Relaxed structures: In0.75Al0.1875Ga0.0625As/In0.6875Al0.3125As0.75Sb0.25 on In0.875Al0.125As(001)

Each layer is strained to the substrate's lattice, and an alloy is one quasirandom cell.

Bulk In0.6875Al0.3125As0.75Sb0.25, strained in its (001) plane (5 Al, 12 As, 11 In and 4 Sb atoms), relaxed in r2SCAN+rVV10:
32
Lattice="8.5334 0 0 0 8.5334 0 0 0 12.1898" pbc="T T T"
In 4.206 0.029 0.605
In 4.189 4.241 0.634
In 0.069 0.121 0.687
Al 0.119 4.142 0.692
As 2.065 4.242 2.173
Sb 6.487 4.237 2.196
As 2.169 0.01 2.275
Sb 6.368 0.017 2.328
In 2.154 2.173 3.796
In 2.136 6.348 3.778
In 6.37 2.178 4.01
In 6.388 6.346 3.993
As 0.048 2.157 5.384
As 0.06 6.375 5.413
As 4.208 2.268 5.458
As 4.2 6.27 5.48
In 0.085 0.016 6.879
In 4.191 0.029 6.853
Al 4.243 4.238 6.94
In 0.002 4.25 6.969
As 2.239 4.157 8.373
As 6.278 4.242 8.43
Sb 6.4 0.008 8.541
As 2.143 0.129 8.471
In 2.206 6.384 9.779
Al 2.148 2.177 9.856
Al 6.292 6.257 9.889
Al 6.395 2.264 9.96
As 4.232 2.154 11.22
As 0.049 2.258 11.274
As 4.314 6.384 11.318
Sb 8.48 6.296 11.381

A superlattice of the two layers (10 Al, 42 As, 1 Ga, 37 In and 6 Sb atoms), relaxed in r2SCAN:
96
Lattice="8.5334 0 0 0 8.5334 0 0 0 36.0344" pbc="T T T"
In 4.225 4.281 0.714
Al 4.231 8.516 0.701
In 0.039 4.263 0.764
In 0.032 8.525 0.772
As 6.269 8.526 2.109
As 2.264 -0.001 2.191
As 6.375 4.264 2.2
As 2.156 4.256 2.296
In 6.331 2.108 3.693
In 2.2 6.421 3.747
In 6.33 6.418 3.691
In 2.206 2.103 3.783
As 8.517 6.411 5.131
As 8.504 2.121 5.166
As 4.282 6.402 5.345
As 4.307 2.13 5.383
Ga 4.291 4.286 6.683
In 8.502 4.284 6.663
Al 4.292 8.514 6.67
In 8.501 8.516 6.665
As 2.236 -0.001 8.008
As 2.241 4.266 8.046
As 6.285 4.365 8.143
As 6.29 8.431 8.107
In 6.336 2.114 9.54
Al 6.338 6.421 9.542
In 2.21 2.113 9.552
In 2.201 6.419 9.552
As 8.429 6.402 10.86
As 8.532 2.133 10.954
As 4.382 6.509 11.062
As 4.282 2.029 11.165
In 8.501 4.292 12.429
In 8.504 8.51 12.436
In 4.305 4.295 12.511
Al 4.305 8.511 12.533
As 2.11 4.287 13.924
As 2.205 8.509 13.853
As 6.431 4.271 14.03
As 6.339 8.528 13.959
In 2.13 2.117 15.394
In 2.118 6.415 15.434
In 6.423 2.118 15.524
In 6.43 6.415 15.533
As 4.226 2.124 16.958
As 0.062 2.195 17.035
As 4.232 6.409 16.956
As 0.054 6.34 17.053
Al 0.119 4.268 18.405
In 0.096 0.004 18.536
In 4.186 4.272 18.459
In 4.169 8.527 18.483
As 2.033 4.274 19.946
Sb 6.515 4.287 19.956
As 2.156 8.526 20.146
Sb 6.373 8.512 20.133
In 2.123 2.203 21.572
In 2.132 6.329 21.604
In 6.388 2.195 21.739
In 6.384 6.336 21.815
As 0.032 2.168 23.162
As 4.218 2.281 23.188
As 0.055 6.373 23.219
As 4.198 6.268 23.279
In 4.197 0.049 24.607
In 0.08 0.027 24.652
Al 4.246 4.227 24.696
In 8.531 4.246 24.75
As 2.246 4.151 26.118
As 2.148 0.135 26.227
As 6.27 4.238 26.18
Sb 6.395 0.012 26.307
In 2.208 6.377 27.519
Al 2.15 2.186 27.596
Al 6.284 6.246 27.63
Al 6.389 2.276 27.704
As 4.229 2.169 28.952
As 0.049 2.291 28.991
Sb 8.474 6.266 29.109
As 4.312 6.369 29.055
In 4.218 0.033 30.492
In 0.067 0.13 30.521
Al 0.12 4.134 30.645
In 4.18 4.236 30.573
As 2.148 0.016 32.096
As 2.071 4.231 32.133
Sb 6.473 4.213 32.143
Sb 6.399 0.04 32.172
In 2.121 6.413 33.642
In 2.151 2.102 33.692
In 6.399 6.391 33.842
In 6.364 2.13 33.937
As 0.057 2.124 35.292
As 0.052 6.397 35.274
As 4.205 6.494 35.291
As 4.189 2.034 35.366
